Relaxed surfaces of BiHfTaO6 (Pna21)

Miller indices refer to the conventional cell with roughly a = 11.1 Å, b = 5.5 Å, c = 7.7 Å. A slab's termination, or an adsorbate's site, needn't be the most stable one. Unless it was free, the lattice is the bulk crystal's, which may come from another functional.

A (110) slab (12 Bi, 12 Hf, 72 O and 12 Ta atoms), relaxed in r2SCAN:
108
Lattice="7.7149 0 0 0 12.6104 0 0 0 29.4379" pbc="T T F"
Bi 5.795 4.558 7.808
O 0.593 1.205 7.928
Bi 1.934 12.194 7.946
O 3.356 1.234 8.104
O 2.026 9.325 8.214
O 0.135 4.337 8.62
O 3.704 4.254 8.618
O 5.745 8.873 8.652
O 5.757 2.672 8.776
O 4.041 11.082 8.799
Hf 0.1 9.062 8.921
O 7.567 11.138 8.858
Ta 3.83 9.094 8.971
O 0.375 7.083 9.135
O 3.551 7.218 9.133
Hf 0.064 2.375 9.344
Ta 3.789 2.429 9.427
O 5.813 5.602 9.633
O 1.975 2.46 10.145
O 1.921 12.012 10.181
Ta 0.049 5.625 10.252
Hf 3.817 5.613 10.277
O 7.23 0.892 10.697
O 4.447 1.07 10.696
Hf 3.961 11.735 10.699
Ta 7.659 11.675 10.704
O 0.292 9.492 10.829
O 3.68 9.48 10.817
O 1.872 5.356 10.869
O 4.175 3.698 11.146
O 7.484 3.733 11.166
O 5.862 11.08 11.225
O 7.22 6.611 11.831
O 4.388 6.662 11.956
Bi 5.773 8.796 11.993
Bi 1.773 3.389 12.241
Bi 5.696 2.42 12.329
O 0.559 11.519 12.6
O 3.397 11.614 12.716
Bi 1.851 9.519 12.776
O 1.992 7.152 13.367
O 0.326 2.025 13.471
O 3.605 1.961 13.503
O 5.747 0.338 13.686
O 4.244 8.749 13.661
O 7.426 8.774 13.669
Hf 0.055 6.562 13.794
Ta 3.807 6.599 13.773
O 0.52 4.647 13.972
O 3.415 4.795 13.988
Hf 0.036 0.119 14.164
Ta 3.835 0.122 14.205
O 5.755 6.384 14.4
O 5.843 3.296 14.538
O 1.986 0.046 14.9
O 1.897 9.568 15.038
Ta 7.693 3.219 15.232
Hf 3.894 3.223 15.274
O 7.273 11.158 15.45
O 4.377 11.306 15.466
Hf 3.912 9.39 15.643
Ta 7.664 9.353 15.665
O 1.89 3.003 15.752
O 0.386 7.204 15.777
O 3.569 7.178 15.769
O 7.463 1.381 15.934
O 4.183 1.317 15.967
O 5.85 8.8 16.071
O 7.255 4.338 16.722
Bi 5.709 6.433 16.662
O 4.417 4.434 16.838
Bi 1.838 0.922 17.108
Bi 5.631 12.563 17.197
Bi 1.915 7.156 17.445
O 0.53 9.29 17.482
O 3.362 9.341 17.607
O 2.004 4.872 18.213
O 3.626 12.219 18.272
O 0.317 12.254 18.291
O 4.15 6.46 18.609
O 7.537 6.472 18.621
O 5.729 10.596 18.569
O 0.59 2.272 18.742
O 3.373 2.449 18.741
Hf 0.103 4.217 18.739
Ta 3.802 4.277 18.734
Ta 3.907 10.327 19.186
Hf 7.675 10.339 19.161
O 5.832 0.882 19.293
O 5.778 3.94 19.257
O 1.956 10.351 19.805
Ta 7.647 0.912 20.011
Hf 3.922 0.967 20.094
O 7.408 8.734 20.305
O 4.232 8.869 20.303
Hf 3.958 6.89 20.517
Ta 7.687 6.858 20.467
O 3.71 4.814 20.58
O 0.184 4.87 20.639
O 1.9 0.669 20.662
O 1.888 7.079 20.785
O 3.992 11.615 20.818
O 7.562 11.698 20.82
O 5.883 6.627 21.223
O 7.214 2.108 21.334
O 4.451 2.137 21.51
Bi 5.791 3.758 21.492
Bi 1.938 11.394 21.63

A (110) slab (12 Bi, 12 Hf, 72 O and 12 Ta atoms), relaxed in r2SCAN:
108
Lattice="7.7149 0 0 0 12.6104 0 0 0 30.3701" pbc="T T F"
O 4.524 6.434 7.302
Bi 5.763 2.219 8.192
Bi 2.142 9.385 8.439
O 3.208 11.538 8.459
O 1.993 7.155 8.661
Ta 4 6.624 8.946
O 0.131 2.023 8.989
O 3.735 1.89 9.058
O 5.784 0.295 9.151
O 4.042 8.715 9.2
O 7.59 8.811 9.257
O 0.429 4.776 9.467
O 3.467 4.881 9.511
Hf 0.136 6.763 9.481
Ta 3.768 0.025 9.777
O 5.805 6.491 9.833
O 5.813 3.293 10.01
Hf 7.712 0.308 10.082
O 1.953 0.146 10.535
Ta 0.058 3.394 10.638
O 1.95 9.677 10.569
Hf 3.815 3.347 10.674
O 7.239 11.185 11.002
O 4.404 11.341 11.08
O 1.862 3.007 11.235
Hf 3.943 9.34 11.205
Ta 7.682 9.366 11.156
O 0.453 7.249 11.317
O 3.608 7.241 11.454
O 7.364 1.477 11.553
O 5.882 8.826 11.588
O 4.074 1.389 11.652
O 7.255 4.334 12.189
Bi 5.537 6.463 12.162
O 4.343 4.419 12.33
Bi 2.108 1.134 12.731
Bi 5.594 0.012 12.866
O 0.548 9.356 13.007
Bi 2.045 7.124 13.194
O 3.387 9.399 13.186
O 1.985 4.86 13.719
O 3.585 12.285 13.903
O 0.291 12.315 13.982
O 4.121 6.442 14.133
Hf 0.033 4.366 14.197
O 7.441 6.474 14.242
O 5.722 10.658 14.179
Ta 3.843 4.305 14.276
O 3.376 2.447 14.374
O 0.5 2.406 14.471
Hf 0.027 10.405 14.614
O 5.743 4.076 14.697
Ta 3.831 10.356 14.785
O 5.81 0.97 14.968
O 1.952 10.348 15.402
Ta 7.689 0.961 15.585
O 1.886 7.242 15.673
Hf 3.885 0.913 15.756
O 4.357 8.911 15.899
O 7.234 8.871 15.996
O 3.584 4.844 16.128
Ta 7.7 7.013 16.095
O 1.864 0.66 16.192
O 0.263 4.875 16.237
Hf 3.89 6.952 16.174
O 4.148 11.613 16.389
O 7.443 11.644 16.467
O 5.842 6.457 16.651
O 7.244 1.919 17.184
Bi 5.903 4.194 17.176
O 4.406 1.962 17.363
Bi 1.736 11.306 17.504
Bi 5.965 10.184 17.64
O 0.486 6.899 18.04
Bi 1.68 4.855 18.208
O 3.398 6.984 18.181
O 0.217 9.929 18.718
O 2.025 2.492 18.782
O 3.507 9.84 18.817
O 7.465 4.077 18.917
O 4.31 4.069 19.053
O 5.719 8.311 19.135
Hf 0.085 1.978 19.165
Ta 3.824 1.952 19.214
O 0.546 12.587 19.29
O 3.382 0.133 19.368
Ta 3.915 7.923 19.732
Hf 7.673 7.97 19.697
O 5.807 1.641 19.801
O 5.81 11.171 19.835
Hf 3.854 11.009 20.288
O 1.956 8.025 20.36
O 1.947 4.827 20.537
Ta 7.626 11.293 20.593
Hf 3.994 4.555 20.889
O 7.325 6.437 20.859
O 4.286 6.542 20.903
O 3.733 2.507 21.113
O 0.185 2.602 21.17
O 1.927 11.023 21.219
O 7.593 9.428 21.312
Ta 0.142 4.693 21.424
O 3.988 9.294 21.381
O 5.85 4.163 21.709
Bi 5.999 1.932 21.931
O 7.065 12.39 21.911
Bi 1.906 9.098 22.178
O 0.667 4.883 23.069

A (010) slab (8 Bi, 8 Hf, 48 O and 8 Ta atoms), relaxed in r2SCAN:
72
Lattice="7.7149 0 0 0 11.3931 0 0 0 27.8406" pbc="T T F"
Bi 1.952 0.501 7.681
O 3.954 0.259 8.492
O 7.626 0.351 8.536
O 1.974 9.945 8.664
O 4.446 3.422 9.301
O 1.921 1.679 9.426
O 5.717 9.632 9.412
O 7.235 3.347 9.484
Hf 0.02 9.896 9.606
Ta 3.846 9.907 9.638
Hf 3.967 1.74 10.063
Ta 7.633 1.683 10.104
Bi 5.722 4.904 10.079
O 3.458 8.304 10.499
O 5.858 1.236 10.63
O 0.44 8.232 10.585
O 3.665 11.035 11.058
O 0.286 11.079 11.077
O 3.705 5.413 11.355
O 0.214 5.538 11.38
O 5.829 7.209 11.758
O 0.568 2.243 11.859
O 3.385 2.406 11.902
O 5.777 3.985 12.063
Ta 7.675 7.301 12.14
Hf 3.87 7.303 12.235
Bi 5.814 10.789 12.602
Hf 0.07 4.015 12.732
Ta 3.796 4.057 12.76
Bi 1.808 0.497 12.956
O 1.876 7.316 12.994
O 7.261 8.952 13.29
O 1.993 4.362 13.365
O 4.386 9.012 13.366
O 4.257 5.889 13.838
O 7.421 0.229 13.945
O 7.421 5.925 13.896
O 4.257 0.192 14.003
O 4.386 3.316 14.474
O 1.993 10.058 14.475
O 7.261 3.256 14.551
O 1.876 1.619 14.846
Bi 1.808 6.194 14.885
Hf 0.07 9.712 15.109
Ta 3.796 9.754 15.08
Bi 5.814 5.093 15.238
Hf 3.87 1.606 15.605
Ta 7.675 1.605 15.7
O 5.777 9.682 15.778
O 3.385 8.102 15.938
O 0.568 7.939 15.981
O 5.829 1.512 16.082
O 3.705 11.11 16.485
O 0.214 11.234 16.46
O 3.665 5.338 16.782
O 0.286 5.383 16.763
O 5.858 6.932 17.211
O 0.44 2.536 17.256
O 3.458 2.608 17.341
Ta 7.633 7.379 17.737
Hf 3.967 7.437 17.778
Bi 5.722 10.601 17.762
Hf 0.02 4.199 18.234
Ta 3.846 4.211 18.202
O 5.717 3.935 18.429
O 1.921 7.375 18.414
O 7.235 9.044 18.357
O 4.446 9.118 18.54
O 1.974 4.249 19.177
O 3.954 5.956 19.348
O 7.626 6.048 19.304
Bi 1.952 6.198 20.159

A (210) slab (12 Bi, 12 Hf, 72 O and 12 Ta atoms), relaxed in r2SCAN:
108
Lattice="7.7149 0 0 0 15.7062 0 0 0 26.3964" pbc="T T F"
O 2.028 7.735 7.468
O 5.838 3.59 7.619
O 0.314 5.307 7.582
O 3.586 5.454 7.679
O 5.747 7.189 7.851
Hf 0.11 7.26 8.047
Ta 3.818 7.287 8.131
Bi 1.961 10.625 8.086
Hf 3.941 3.59 8.346
Ta 7.571 3.647 8.346
O 1.851 3.112 8.424
O 0.596 12.17 8.509
O 7.429 1.62 8.611
O 4.028 9.249 8.584
O 7.572 9.278 8.621
O 4.163 1.587 8.678
O 3.373 12.166 8.69
Bi 5.644 0.155 9.178
Bi 1.683 1.001 9.43
O 5.756 13.228 9.932
O 0.296 7.116 10.003
O 3.652 7.108 10.01
O 7.244 4.183 10.087
O 4.383 4.156 10.172
O 1.913 9.724 10.165
Hf 0.052 12.885 10.198
O 3.631 14.875 10.188
O 0.326 14.956 10.175
Ta 3.896 12.884 10.302
Ta 7.672 9.289 10.531
Hf 3.94 9.325 10.589
Bi 5.791 6.242 10.864
O 5.857 8.532 10.896
O 7.255 11.021 11.05
O 1.979 12.668 11.046
O 4.367 11.154 11.154
O 0.612 1.628 11.336
O 5.849 0.269 11.398
O 3.378 1.762 11.503
O 2.001 4.18 11.645
Bi 1.858 6.646 11.836
Hf 0.083 3.468 11.94
Ta 3.804 3.519 11.9
Ta 7.711 15.533 12.148
Hf 3.917 15.559 12.194
O 0.555 8.55 12.316
O 5.767 3.12 12.376
O 4.259 5.617 12.436
O 4.183 13.561 12.426
O 7.415 13.652 12.381
O 7.434 5.61 12.468
O 3.384 8.564 12.511
O 1.892 15.239 12.596
Bi 5.8 11.904 13.139
Bi 1.943 12.889 13.257
O 5.749 9.554 13.801
O 7.241 0.523 13.885
O 3.576 3.477 13.929
O 0.402 3.469 13.96
O 1.909 5.967 14.02
O 3.558 11.141 14.015
O 0.325 11.232 13.97
O 4.413 0.537 14.081
Hf 0.06 9.234 14.203
Ta 3.853 9.26 14.248
Hf 3.94 5.619 14.457
Ta 7.662 5.568 14.497
Bi 5.715 2.441 14.561
O 5.858 4.907 14.751
O 7.235 7.324 14.893
O 1.992 8.818 14.998
O 4.469 7.459 15.06
O 0.509 13.639 15.243
O 3.398 13.772 15.347
O 5.836 12.125 15.351
O 1.999 0.555 15.501
Bi 1.934 2.845 15.533
Hf 0.083 15.469 15.808
Ta 3.815 15.504 15.865
Ta 0.039 11.909 16.094
O 0.525 4.931 16.224
O 4.184 9.838 16.222
O 7.488 9.918 16.208
Hf 3.909 11.908 16.198
O 5.771 15.07 16.231
O 3.387 4.904 16.309
O 4.153 1.971 16.393
O 7.51 1.979 16.386
O 1.898 11.565 16.464
Bi 5.541 8.086 16.966
Bi 1.787 8.932 17.218
O 0.306 7.5 17.718
O 7.231 12.627 17.706
O 3.571 7.467 17.786
O 0.171 15.544 17.813
O 3.715 15.516 17.775
O 4.453 12.624 17.887
Hf 0.083 5.497 18.05
O 5.708 5.975 17.972
Ta 3.714 5.44 18.051
Hf 3.967 1.827 18.349
Ta 7.675 1.8 18.266
Bi 5.819 14.168 18.311
O 1.889 1.898 18.546
O 7.444 3.633 18.717
O 4.171 3.78 18.814
O 1.98 5.497 18.778
O 5.886 1.352 18.929

A (001) slab (8 Bi, 8 Hf, 48 O and 8 Ta atoms), relaxed in r2SCAN with the first 28 atoms held:
72
Lattice="5.4056 0 0 0 11.3931 0 0 0 29.0793" pbc="T T F"
O 3.342 2.481 12.875
O 4.767 8.178 12.875
O 3.947 5.408 13.104
O 4.161 11.104 13.104
Ta 2.433 4.086 13.312
Ta 0.27 9.782 13.312
Hf 5.17 1.637 13.375
Hf 2.938 7.334 13.375
O 1.284 0.249 13.618
O 1.418 5.945 13.618
O 0.72 3.34 13.864
O 1.983 9.037 13.864
O 3.045 4.078 15.229
Bi 5.069 5.236 15.215
O 5.063 9.775 15.229
Bi 3.04 10.932 15.215
O 4.501 1.339 15.318
O 3.607 7.035 15.318
O 0.639 3.216 16.732
O 2.064 8.912 16.732
O 1.245 0.289 16.962
O 1.458 5.985 16.962
Ta 5.136 1.611 17.169
Hf 2.467 4.059 17.232
Ta 2.973 7.307 17.169
Hf 0.235 9.756 17.232
O 3.987 5.448 17.476
O 4.121 11.144 17.476
O 4.525 1.254 7.628
O 3.135 4.035 7.606
Bi 4.825 5.21 7.642
O 3.584 6.951 7.628
O 4.973 9.731 7.606
Bi 3.283 10.906 7.642
O 0.607 3.24 8.972
O 2.095 8.936 8.972
O 1.21 0.286 9.299
O 1.493 5.982 9.299
Ta 5.105 1.629 9.364
Ta 3.004 7.326 9.364
Hf 2.446 4.018 9.456
Hf 0.257 9.714 9.456
O 4.087 5.395 9.722
O 4.022 11.091 9.722
O 3.391 2.316 10.02
O 4.717 8.012 10.02
Bi 2.311 0.496 11.298
Bi 0.392 6.193 11.298
O 0.307 1.613 11.392
O 2.395 7.31 11.392
O 1.85 4.355 11.488
O 0.852 10.051 11.488
O 3.419 2.359 17.81
O 4.689 8.056 17.81
Bi 2.606 0.39 19.009
Bi 0.097 6.086 19.009
O 0.307 1.653 19.098
O 2.396 7.35 19.098
O 1.696 4.308 19.197
O 1.007 10.004 19.197
O 3.954 5.452 20.481
O 4.154 11.149 20.481
Hf 5.239 1.598 21.003
Ta 2.396 4.152 20.95
Hf 2.87 7.294 21.003
Ta 0.307 9.848 20.95
O 3.59 2.673 21.131
O 4.519 8.369 21.131
O 1.003 3.075 21.632
O 1.7 8.771 21.632
O 0.852 0.041 21.843
O 1.851 5.737 21.843
